Relaxed structures: P63/mmc Ta4AlC3(0001) on C2/m Lu2Si2O7(110)

12 cells of Ta4AlC3(0001) on 4 of Lu2Si2O7(110), with [11-20] along [001]; the film is strained by +1.6% and +0.0% in the plane and −0.6% along its normal. The learned potential PET-MAD placed the film on the substrate, for up to three pairs of terminations. DFT then relaxed up to 6 Å on each side of the interface, with the rest of the substrate held and the rest of the film rigid, and the same atoms of each slab alone.

The interface (12 Al, 36 C, 32 Lu, 112 O, 32 Si and 48 Ta atoms), relaxed in r2SCAN+rVV10:
272
Lattice="-9.3987 0 0 -3.2907 -10.9192 0 0 0 46.08" pbc="T T F"
O -8.382 -8.24 7.1
O -3.683 -8.24 7.1
O -9.086 -2.78 7.1
O -4.387 -2.78 7.1
O -9.932 -10.554 7.356
O -5.233 -10.554 7.356
O -10.637 -5.094 7.356
O -5.937 -5.094 7.356
Lu -6.888 -6.922 7.757
Lu -2.188 -6.922 7.757
Lu -7.592 -1.463 7.757
Lu -2.893 -1.463 7.757
Si -9.225 -9.268 8.014
Si -4.526 -9.268 8.014
Si -9.929 -3.809 8.014
Si -5.23 -3.809 8.014
O -10.343 -8.287 8.775
O -5.644 -8.287 8.775
O -6.348 -2.828 8.775
O -1.648 -2.828 8.775
O -8.268 -9.795 9.265
O -3.568 -9.795 9.265
O -8.972 -4.335 9.265
O -4.272 -4.335 9.265
O -7.577 -6.572 9.707
O -2.878 -6.572 9.707
O -8.282 -1.112 9.707
O -3.582 -1.112 9.707
Si -12.449 -10.835 10.399
Si -7.75 -10.835 10.399
Si -8.454 -5.375 10.399
Si -3.755 -5.375 10.399
Lu -10.831 -7.928 10.866
Lu -6.132 -7.928 10.866
Lu -6.837 -2.468 10.866
Lu -2.137 -2.468 10.866
O -9.697 -6.052 11.192
O -4.997 -6.052 11.192
O -5.702 -0.593 11.192
O -1.002 -0.593 11.192
O -11.541 -9.92 11.395
O -6.842 -9.92 11.395
O -7.546 -4.461 11.395
O -2.847 -4.461 11.395
O -9.408 -8.656 12.476
O -4.709 -8.656 12.476
O -7.274 -6.996 12.495
O -2.574 -6.996 12.495
O -10.113 -3.196 12.476
O -5.413 -3.196 12.476
O -7.978 -1.536 12.495
O -3.279 -1.536 12.495
Lu -10.103 -10.664 12.913
Lu -5.404 -10.664 12.913
Lu -10.807 -5.204 12.913
Lu -6.108 -5.204 12.913
Si -8.481 -7.646 13.361
Si -3.782 -7.646 13.361
Si -9.185 -2.186 13.361
Si -4.486 -2.186 13.361
O -9.408 -6.513 14.083
O -4.709 -6.513 14.083
O -5.413 -1.054 14.083
O -0.714 -1.054 14.083
O -7.753 -8.517 14.523
O -3.054 -8.517 14.523
O -8.458 -3.057 14.523
O -3.758 -3.057 14.523
O -10.798 -10.521 14.963
O -6.098 -10.521 14.963
O -6.803 -5.061 14.963
O -2.103 -5.061 14.963
Si -11.725 -9.388 15.685
Si -7.026 -9.388 15.685
Si -7.73 -3.929 15.685
Si -3.031 -3.929 15.685
Lu -10.103 -6.37 16.133
Lu -5.404 -6.37 16.133
Lu -6.108 -0.91 16.133
Lu -1.409 -0.91 16.133
O -8.233 -10.038 16.551
O -3.534 -10.038 16.551
O -10.798 -8.378 16.57
O -6.098 -8.378 16.57
O -8.938 -4.578 16.551
O -4.238 -4.578 16.551
O -6.803 -2.919 16.57
O -2.103 -2.919 16.57
O -8.704 -7.127 17.717
O -4.005 -7.127 17.717
O -6.569 -5.467 17.736
O -1.87 -5.467 17.736
O -9.408 -1.667 17.717
O -4.709 -1.667 17.717
O -7.274 -0.008 17.736
O -2.574 -0.008 17.736
Lu -9.399 -9.135 18.154
Lu -4.699 -9.135 18.154
Lu -10.103 -3.676 18.154
Lu -5.404 -3.676 18.154
Si -7.777 -6.117 18.602
Si -3.078 -6.117 18.602
Si -8.481 -0.657 18.602
Si -3.782 -0.657 18.602
O -8 -10.444 19.324
O -3.3 -10.444 19.324
O -8.704 -4.984 19.324
O -4.005 -4.984 19.324
O -7.049 -6.988 19.764
O -2.35 -6.988 19.764
O -7.753 -1.529 19.764
O -3.054 -1.529 19.764
O -10.093 -8.992 20.204
O -5.394 -8.992 20.204
O -6.098 -3.532 20.204
O -1.399 -3.532 20.204
Si -11.021 -7.86 20.926
Si -6.321 -7.86 20.926
Si -7.026 -2.4 20.926
Si -2.326 -2.4 20.926
Lu -8.694 -10.301 21.374
Lu -3.995 -10.301 21.374
Lu -9.399 -4.841 21.374
Lu -4.699 -4.841 21.374
O -7.529 -8.509 21.792
O -2.829 -8.509 21.792
O -10.093 -6.85 21.811
O -5.394 -6.85 21.811
O -8.233 -3.05 21.792
O -3.534 -3.05 21.792
O -6.098 -1.39 21.811
O -1.399 -1.39 21.811
O -3.228 -5.568 22.672
O -4.034 -0.114 22.911
O -5.126 -9.421 23.017
O -7.986 -5.604 22.989
O -8.656 -0.144 23.04
O -9.865 -9.406 23.073
O -10.507 -3.982 23.074
O -5.808 -4.027 23.146
Lu -3.91 -7.546 23.274
Lu -8.713 -7.607 23.431
Lu -9.384 -2.128 23.415
Lu -4.685 -2.134 23.397
Si -6.373 -10.07 23.83
Si -2.399 -4.689 23.759
Si -7.104 -4.609 23.93
Si -11.074 -10.037 23.978
O -3.296 -3.554 24.525
O -7.226 -8.874 24.556
O -2.692 -8.929 24.602
O -7.999 -3.411 24.564
O -1.919 -5.92 24.718
O -2.45 -0.246 24.881
O -4.522 -6.95 25.117
O -10.339 -10.781 25.245
O -6.683 -5.464 25.302
O -9.883 -1.861 25.519
O -5.354 -1.806 25.492
O -9.348 -7.263 25.559
Si -10.638 -6.406 26.128
Si -5.475 -6.168 26.139
Si -1.623 -0.875 26.145
Si -6.03 -0.547 26.321
Lu -3.812 -8.577 26.447
Lu -4.06 -3.173 26.522
Lu -7.864 -8.425 26.632
Lu -8.898 -3.53 26.55
O -8.135 -10.498 26.897
O -10.329 -4.987 26.884
O -4.339 -10.55 26.99
O -5.914 -7.509 26.989
O -2.299 -7.255 27.005
O -4.582 -5.148 26.999
O -2.606 -1.792 27.029
O -6.931 -0.991 27.633
Ta -10.56 -10.332 29.248
Ta -7.479 -10.302 29.21
Ta -4.302 -10.295 29.168
Ta -5.854 -7.606 29.196
Ta -2.636 -7.594 29.188
Ta -10.454 -4.846 29.162
Ta -4.278 -4.837 29.185
Ta -2.625 -2.113 29.161
Ta -8.943 -7.577 29.349
Ta -7.386 -4.861 29.289
Ta -5.808 -2.151 29.26
Ta -8.877 -2.147 29.303
C -2.671 -5.746 30.313
C -2.6 -0.299 30.332
C -10.557 -8.499 30.418
C -7.391 -8.514 30.443
C -4.258 -8.493 30.389
C -5.799 -5.787 30.38
C -8.952 -5.733 30.428
C -7.335 -3.038 30.441
C -4.185 -3.043 30.394
C -1.077 -3.045 30.379
C -8.862 -0.268 30.371
C -5.721 -0.301 30.383
Ta -4.238 -6.664 31.642
Ta -2.634 -3.959 31.635
Ta -12.111 -9.407 31.658
Ta -8.992 -9.421 31.69
Ta -5.847 -9.425 31.654
Ta -10.525 -6.658 31.68
Ta -7.364 -6.673 31.701
Ta -8.909 -3.953 31.69
Ta -5.779 -3.964 31.678
Ta -7.296 -1.202 31.698
Ta -4.16 -1.206 31.659
Ta -1.043 -1.195 31.653
C -10.562 -10.314 33.021
C -7.42 -10.319 33.014
C -4.293 -10.321 33.014
C -8.954 -7.581 33.013
C -5.809 -7.591 33.005
C -2.692 -7.584 33.008
C -10.487 -4.851 33.019
C -7.346 -4.854 33.023
C -4.208 -4.857 33.007
C -8.881 -2.117 33.01
C -5.737 -2.126 33.006
C -2.606 -2.13 32.996
Ta -10.526 -8.498 34.321
Ta -7.394 -8.498 34.321
Ta -4.261 -8.498 34.321
Ta -8.921 -5.768 34.321
Ta -5.788 -5.768 34.321
Ta -2.655 -5.768 34.321
Ta -7.315 -3.038 34.321
Ta -4.182 -3.038 34.321
Ta -1.049 -3.038 34.321
Ta -8.842 -0.308 34.321
Ta -5.709 -0.308 34.321
Ta -2.576 -0.308 34.321
C -12.104 -9.408 35.6
C -8.971 -9.408 35.6
C -5.838 -9.408 35.6
C -10.498 -6.678 35.6
C -7.365 -6.678 35.6
C -4.232 -6.678 35.6
C -8.892 -3.948 35.6
C -5.76 -3.948 35.6
C -2.627 -3.948 35.6
C -7.287 -1.218 35.6
C -4.154 -1.218 35.6
C -1.021 -1.218 35.6
Ta -10.546 -10.318 36.779
Ta -7.413 -10.318 36.779
Ta -4.28 -10.318 36.779
Ta -8.94 -7.588 36.779
Ta -5.807 -7.588 36.779
Ta -2.674 -7.588 36.779
Ta -10.467 -4.858 36.779
Ta -7.334 -4.858 36.779
Ta -4.201 -4.858 36.779
Ta -8.861 -2.128 36.779
Ta -5.728 -2.128 36.779
Ta -2.595 -2.128 36.779
Al -10.512 -8.499 38.96
Al -7.38 -8.499 38.96
Al -4.247 -8.499 38.96
Al -8.907 -5.769 38.96
Al -5.774 -5.769 38.96
Al -2.641 -5.769 38.96
Al -7.301 -3.039 38.96
Al -4.168 -3.039 38.96
Al -1.035 -3.039 38.96
Al -8.828 -0.309 38.96
Al -5.695 -0.309 38.96
Al -2.562 -0.309 38.96

The strained slab of P63/mmc Ta4AlC3(0001) alone (12 Al, 36 C and 48 Ta atoms), relaxed in r2SCAN+rVV10:
96
Lattice="-9.3987 0 0 -3.2907 -10.9192 0 0 0 23.04" pbc="T T F"
Ta -10.724 -10.348 6.662
Ta -7.591 -10.348 6.662
Ta -4.458 -10.348 6.662
Ta -9.118 -7.618 6.662
Ta -5.986 -7.618 6.662
Ta -2.853 -7.618 6.662
Ta -10.645 -4.888 6.662
Ta -7.513 -4.888 6.662
Ta -4.38 -4.888 6.662
Ta -9.04 -2.158 6.662
Ta -5.907 -2.158 6.662
Ta -2.774 -2.158 6.662
C -10.695 -8.526 7.807
C -7.562 -8.526 7.807
C -4.429 -8.526 7.807
C -9.089 -5.796 7.807
C -5.956 -5.796 7.807
C -2.823 -5.796 7.807
C -7.483 -3.067 7.807
C -4.35 -3.067 7.807
C -1.217 -3.067 7.807
C -9.01 -0.337 7.807
C -5.877 -0.337 7.807
C -2.744 -0.337 7.807
Ta -9.141 -9.438 9.101
Ta -6.008 -9.438 9.101
Ta -2.875 -9.438 9.101
Ta -10.668 -6.709 9.101
Ta -7.535 -6.709 9.101
Ta -4.402 -6.709 9.101
Ta -9.062 -3.979 9.101
Ta -5.929 -3.979 9.101
Ta -2.796 -3.979 9.101
Ta -7.456 -1.249 9.101
Ta -4.323 -1.249 9.101
Ta -1.19 -1.249 9.101
C -10.712 -10.346 10.44
C -7.579 -10.346 10.44
C -4.446 -10.346 10.44
C -9.106 -7.616 10.44
C -5.973 -7.616 10.44
C -2.84 -7.616 10.44
C -10.633 -4.887 10.44
C -7.5 -4.887 10.44
C -4.367 -4.887 10.44
C -9.027 -2.157 10.44
C -5.894 -2.157 10.44
C -2.761 -2.157 10.44
Ta -10.681 -8.528 11.747
Ta -7.548 -8.528 11.747
Ta -4.415 -8.528 11.747
Ta -9.075 -5.798 11.747
Ta -5.942 -5.798 11.747
Ta -2.809 -5.798 11.747
Ta -7.469 -3.068 11.747
Ta -4.336 -3.068 11.747
Ta -1.204 -3.068 11.747
Ta -8.996 -0.339 11.747
Ta -5.863 -0.339 11.747
Ta -2.73 -0.339 11.747
C -9.126 -9.438 13.025
C -5.993 -9.438 13.025
C -2.86 -9.438 13.025
C -10.653 -6.708 13.025
C -7.52 -6.708 13.025
C -4.387 -6.708 13.025
C -9.047 -3.978 13.025
C -5.914 -3.978 13.025
C -2.781 -3.978 13.025
C -7.441 -1.248 13.025
C -4.308 -1.248 13.025
C -1.175 -1.248 13.025
Ta -10.7 -10.348 14.205
Ta -7.567 -10.348 14.205
Ta -4.434 -10.348 14.205
Ta -9.094 -7.618 14.205
Ta -5.962 -7.618 14.205
Ta -2.829 -7.618 14.205
Ta -10.621 -4.888 14.205
Ta -7.489 -4.888 14.205
Ta -4.356 -4.888 14.205
Ta -9.015 -2.159 14.205
Ta -5.883 -2.159 14.205
Ta -2.75 -2.159 14.205
Al -10.667 -8.529 16.386
Al -7.534 -8.529 16.386
Al -4.401 -8.529 16.386
Al -9.061 -5.799 16.386
Al -5.928 -5.799 16.386
Al -2.795 -5.799 16.386
Al -7.455 -3.069 16.386
Al -4.322 -3.069 16.386
Al -1.19 -3.069 16.386
Al -8.982 -0.339 16.386
Al -5.849 -0.339 16.386
Al -2.717 -0.339 16.386

The interface (12 Al, 36 C, 32 Lu, 112 O, 32 Si and 48 Ta atoms), relaxed in r2SCAN+rVV10:
272
Lattice="-9.3987 0 0 -3.2907 -10.9192 0 0 0 44.8" pbc="T T F"
O -8.382 -8.24 6.587
O -3.683 -8.24 6.587
O -9.086 -2.78 6.587
O -4.387 -2.78 6.587
O -9.932 -10.554 6.843
O -5.233 -10.554 6.843
O -10.637 -5.094 6.843
O -5.937 -5.094 6.843
Lu -6.888 -6.922 7.244
Lu -2.188 -6.922 7.244
Lu -7.592 -1.463 7.244
Lu -2.893 -1.463 7.244
Si -9.225 -9.268 7.502
Si -4.526 -9.268 7.502
Si -9.929 -3.809 7.502
Si -5.23 -3.809 7.502
O -10.343 -8.287 8.262
O -5.644 -8.287 8.262
O -6.348 -2.828 8.262
O -1.648 -2.828 8.262
O -8.268 -9.795 8.752
O -3.568 -9.795 8.752
O -8.972 -4.335 8.752
O -4.272 -4.335 8.752
O -7.577 -6.572 9.194
O -2.878 -6.572 9.194
O -8.282 -1.112 9.194
O -3.582 -1.112 9.194
Si -12.449 -10.835 9.886
Si -7.75 -10.835 9.886
Si -8.454 -5.375 9.886
Si -3.755 -5.375 9.886
Lu -10.831 -7.928 10.353
Lu -6.132 -7.928 10.353
Lu -6.837 -2.468 10.353
Lu -2.137 -2.468 10.353
O -9.697 -6.052 10.679
O -4.997 -6.052 10.679
O -5.702 -0.593 10.679
O -1.002 -0.593 10.679
O -11.541 -9.92 10.882
O -6.842 -9.92 10.882
O -7.546 -4.461 10.882
O -2.847 -4.461 10.882
O -9.408 -8.656 11.963
O -4.709 -8.656 11.963
O -7.274 -6.996 11.982
O -2.574 -6.996 11.982
O -10.113 -3.196 11.963
O -5.413 -3.196 11.963
O -7.978 -1.536 11.982
O -3.279 -1.536 11.982
Lu -10.103 -10.664 12.4
Lu -5.404 -10.664 12.4
Lu -10.807 -5.204 12.4
Lu -6.108 -5.204 12.4
Si -8.481 -7.646 12.848
Si -3.782 -7.646 12.848
Si -9.185 -2.186 12.848
Si -4.486 -2.186 12.848
O -9.408 -6.513 13.57
O -4.709 -6.513 13.57
O -5.413 -1.054 13.57
O -0.714 -1.054 13.57
O -7.753 -8.517 14.01
O -3.054 -8.517 14.01
O -8.458 -3.057 14.01
O -3.758 -3.057 14.01
O -10.798 -10.521 14.45
O -6.098 -10.521 14.45
O -6.803 -5.061 14.45
O -2.103 -5.061 14.45
Si -11.725 -9.388 15.172
Si -7.026 -9.388 15.172
Si -7.73 -3.929 15.172
Si -3.031 -3.929 15.172
Lu -10.103 -6.37 15.62
Lu -5.404 -6.37 15.62
Lu -6.108 -0.91 15.62
Lu -1.409 -0.91 15.62
O -8.233 -10.038 16.038
O -3.534 -10.038 16.038
O -8.938 -4.578 16.038
O -4.238 -4.578 16.038
O -10.798 -8.378 16.057
O -6.098 -8.378 16.057
O -6.803 -2.919 16.057
O -2.103 -2.919 16.057
O -8.704 -7.127 17.204
O -4.005 -7.127 17.204
O -6.569 -5.467 17.223
O -1.87 -5.467 17.223
O -9.408 -1.667 17.204
O -4.709 -1.667 17.204
O -7.274 -0.008 17.223
O -2.574 -0.008 17.223
Lu -9.399 -9.135 17.641
Lu -4.699 -9.135 17.641
Lu -10.103 -3.676 17.641
Lu -5.404 -3.676 17.641
Si -7.777 -6.117 18.089
Si -3.078 -6.117 18.089
Si -8.481 -0.657 18.089
Si -3.782 -0.657 18.089
O -8 -10.444 18.811
O -3.3 -10.444 18.811
O -8.704 -4.984 18.811
O -4.005 -4.984 18.811
O -7.049 -6.988 19.251
O -2.35 -6.988 19.251
O -7.753 -1.529 19.251
O -3.054 -1.529 19.251
O -10.093 -8.992 19.691
O -5.394 -8.992 19.691
O -6.098 -3.532 19.691
O -1.399 -3.532 19.691
Si -11.021 -7.86 20.413
Si -6.321 -7.86 20.413
Si -7.026 -2.4 20.413
Si -2.326 -2.4 20.413
Lu -8.694 -10.301 20.862
Lu -3.995 -10.301 20.862
Lu -9.399 -4.841 20.862
Lu -4.699 -4.841 20.862
O -7.529 -8.509 21.279
O -2.829 -8.509 21.279
O -10.093 -6.85 21.298
O -5.394 -6.85 21.298
O -8.233 -3.05 21.279
O -3.534 -3.05 21.279
O -6.098 -1.39 21.298
O -1.399 -1.39 21.298
O -3.312 -5.566 22.341
O -3.96 -0.089 22.306
O -7.983 -5.584 22.444
O -5.116 -9.414 22.55
O -5.825 -3.961 22.544
O -8.644 -0.186 22.481
O -9.795 -9.472 22.569
O -10.558 -4 22.607
Lu -4.641 -2.097 22.781
Lu -8.705 -7.584 22.885
Lu -3.947 -7.569 22.861
Lu -9.409 -2.166 22.919
Si -6.394 -10.062 23.329
Si -11.027 -10.112 23.396
Si -2.44 -4.66 23.39
Si -7.058 -4.609 23.37
O -11.962 -8.926 23.994
O -7.304 -8.897 24.051
O -3.378 -3.506 24.091
O -7.942 -3.426 24.073
O -2.525 -0.224 24.411
O -1.976 -5.773 24.466
O -6.435 -5.565 24.566
O -5.053 -1.446 24.699
O -10.468 -10.886 24.755
O -4.526 -7.344 24.904
O -9.376 -7.14 24.937
O -0.582 -1.805 24.994
Si -5.47 -6.279 25.672
Si -1.746 -0.889 25.677
Si -6.005 -0.595 25.706
Si -10.537 -6.3 25.819
Lu -3.287 -8.895 25.95
Lu -4.372 -3.067 25.965
Lu -8.057 -8.357 26.082
Lu -8.731 -3.328 26.109
O -8.345 -10.446 26.532
O -4.666 -5.139 26.528
O -10.271 -4.817 26.55
O -4.599 -10.496 26.564
O -2.345 -7.116 26.618
O -6.356 -1.911 26.643
O -2.764 -1.824 26.58
O -6.331 -7.253 26.67
Al -11.063 -10.038 28.417
Al -7.918 -10.377 28.463
Al -4.516 -10.292 28.462
Al -9.292 -7.373 28.49
Al -6.157 -7.425 28.513
Al -2.682 -7.356 28.471
Al -4.538 -4.925 28.462
Al -10.527 -4.664 28.459
Al -7.557 -4.705 28.454
Al -6.416 -1.958 28.488
Al -2.753 -2.005 28.472
Al -9.204 -1.89 28.527
Ta -4.506 -2.916 30.524
Ta -7.694 -8.39 30.576
Ta -4.534 -8.376 30.555
Ta -9.196 -5.637 30.638
Ta -6.086 -5.649 30.613
Ta -2.937 -5.632 30.581
Ta -1.349 -2.919 30.636
Ta -6.056 -0.176 30.596
Ta -2.892 -0.194 30.562
Ta -10.814 -8.36 30.659
Ta -7.641 -2.909 30.667
Ta -9.161 -0.179 30.663
C -9.26 -9.288 31.822
C -6.126 -9.283 31.78
C -3.013 -9.269 31.827
C -7.655 -6.573 31.82
C -4.514 -6.556 31.793
C -10.793 -6.538 31.824
C -9.2 -3.826 31.849
C -6.046 -3.82 31.805
C -2.95 -3.818 31.792
C -7.595 -1.091 31.842
C -4.469 -1.104 31.778
C -1.346 -1.092 31.823
Ta -10.849 -10.198 33.099
Ta -7.714 -10.195 33.069
Ta -4.592 -10.188 33.081
Ta -9.234 -7.47 33.091
Ta -6.103 -7.471 33.07
Ta -2.981 -7.461 33.086
Ta -10.775 -4.737 33.09
Ta -7.63 -4.739 33.099
Ta -4.5 -4.725 33.071
Ta -9.174 -2.009 33.108
Ta -6.026 -2.007 33.077
Ta -2.91 -2.002 33.071
C -10.819 -8.376 34.398
C -7.686 -8.376 34.398
C -4.553 -8.376 34.398
C -9.213 -5.647 34.398
C -6.08 -5.647 34.398
C -2.948 -5.647 34.398
C -7.608 -2.917 34.398
C -4.475 -2.917 34.398
C -1.342 -2.917 34.398
C -9.134 -0.187 34.398
C -6.002 -0.187 34.398
C -2.869 -0.187 34.398
Ta -9.26 -9.292 35.716
Ta -6.127 -9.292 35.716
Ta -2.994 -9.292 35.716
Ta -10.787 -6.562 35.716
Ta -7.654 -6.562 35.716
Ta -4.521 -6.562 35.716
Ta -9.181 -3.833 35.716
Ta -6.048 -3.833 35.716
Ta -2.915 -3.833 35.716
Ta -7.575 -1.103 35.716
Ta -4.442 -1.103 35.716
Ta -1.31 -1.103 35.716
C -10.832 -10.202 36.992
C -7.699 -10.202 36.992
C -4.566 -10.202 36.992
C -9.226 -7.472 36.992
C -6.094 -7.472 36.992
C -2.961 -7.472 36.992
C -10.753 -4.743 36.992
C -7.62 -4.743 36.992
C -4.488 -4.743 36.992
C -9.148 -2.013 36.992
C -6.015 -2.013 36.992
C -2.882 -2.013 36.992
Ta -10.8 -8.385 38.181
Ta -7.667 -8.385 38.181
Ta -4.534 -8.385 38.181
Ta -9.194 -5.655 38.181
Ta -6.061 -5.655 38.181
Ta -2.928 -5.655 38.181
Ta -7.588 -2.925 38.181
Ta -4.455 -2.925 38.181
Ta -1.322 -2.925 38.181
Ta -9.115 -0.196 38.181
Ta -5.982 -0.196 38.181
Ta -2.849 -0.196 38.181

The strained slab of P63/mmc Ta4AlC3(0001) alone (12 Al, 36 C and 48 Ta atoms), relaxed in r2SCAN+rVV10:
96
Lattice="-9.3987 0 0 -3.2907 -10.9192 0 0 0 23.04" pbc="T T F"
Al -10.856 -10.207 6.592
Al -7.722 -10.206 6.592
Al -4.588 -10.209 6.592
Al -9.25 -7.477 6.593
Al -6.115 -7.475 6.593
Al -2.984 -7.479 6.592
Al -10.775 -4.747 6.592
Al -7.644 -4.747 6.593
Al -4.511 -4.749 6.592
Al -9.171 -2.018 6.593
Al -6.038 -2.018 6.592
Al -2.903 -2.018 6.592
Ta -10.824 -8.384 8.815
Ta -7.691 -8.384 8.815
Ta -4.558 -8.384 8.815
Ta -9.218 -5.654 8.815
Ta -6.085 -5.654 8.815
Ta -2.952 -5.654 8.814
Ta -7.612 -2.925 8.815
Ta -4.479 -2.925 8.814
Ta -1.346 -2.925 8.815
Ta -9.139 -0.195 8.815
Ta -6.006 -0.195 8.814
Ta -2.873 -0.195 8.815
C -9.264 -9.293 10.015
C -6.132 -9.294 10.015
C -2.999 -9.293 10.015
C -10.792 -6.564 10.015
C -7.659 -6.564 10.015
C -4.526 -6.564 10.015
C -9.186 -3.834 10.015
C -6.053 -3.834 10.015
C -2.92 -3.834 10.014
C -7.58 -1.104 10.015
C -4.447 -1.104 10.014
C -1.314 -1.104 10.015
Ta -10.839 -10.207 11.287
Ta -7.706 -10.207 11.287
Ta -4.574 -10.207 11.287
Ta -9.233 -7.477 11.287
Ta -6.101 -7.477 11.287
Ta -2.968 -7.477 11.287
Ta -10.761 -4.747 11.287
Ta -7.628 -4.747 11.287
Ta -4.495 -4.747 11.287
Ta -9.155 -2.017 11.287
Ta -6.021 -2.017 11.287
Ta -2.889 -2.017 11.287
C -10.811 -8.387 12.605
C -7.678 -8.387 12.605
C -4.545 -8.387 12.605
C -9.205 -5.657 12.605
C -6.072 -5.657 12.605
C -2.94 -5.657 12.605
C -7.599 -2.928 12.605
C -4.467 -2.928 12.605
C -1.334 -2.928 12.605
C -9.127 -0.198 12.605
C -5.994 -0.198 12.605
C -2.861 -0.198 12.605
Ta -9.252 -9.303 13.922
Ta -6.119 -9.303 13.922
Ta -2.986 -9.303 13.922
Ta -10.779 -6.573 13.922
Ta -7.646 -6.573 13.922
Ta -4.513 -6.573 13.922
Ta -9.173 -3.843 13.922
Ta -6.04 -3.843 13.922
Ta -2.907 -3.843 13.922
Ta -7.567 -1.114 13.922
Ta -4.434 -1.114 13.922
Ta -1.302 -1.114 13.922
C -10.824 -10.213 15.199
C -7.691 -10.213 15.199
C -4.559 -10.213 15.199
C -9.218 -7.483 15.199
C -6.086 -7.483 15.199
C -2.953 -7.483 15.199
C -10.745 -4.753 15.199
C -7.612 -4.753 15.199
C -4.48 -4.753 15.199
C -9.139 -2.024 15.199
C -6.007 -2.024 15.199
C -2.874 -2.024 15.199
Ta -10.792 -8.396 16.388
Ta -7.659 -8.396 16.388
Ta -4.526 -8.396 16.388
Ta -9.186 -5.666 16.388
Ta -6.053 -5.666 16.388
Ta -2.92 -5.666 16.388
Ta -7.58 -2.936 16.388
Ta -4.447 -2.936 16.388
Ta -1.314 -2.936 16.388
Ta -9.107 -0.206 16.388
Ta -5.974 -0.206 16.388
Ta -2.841 -0.206 16.388
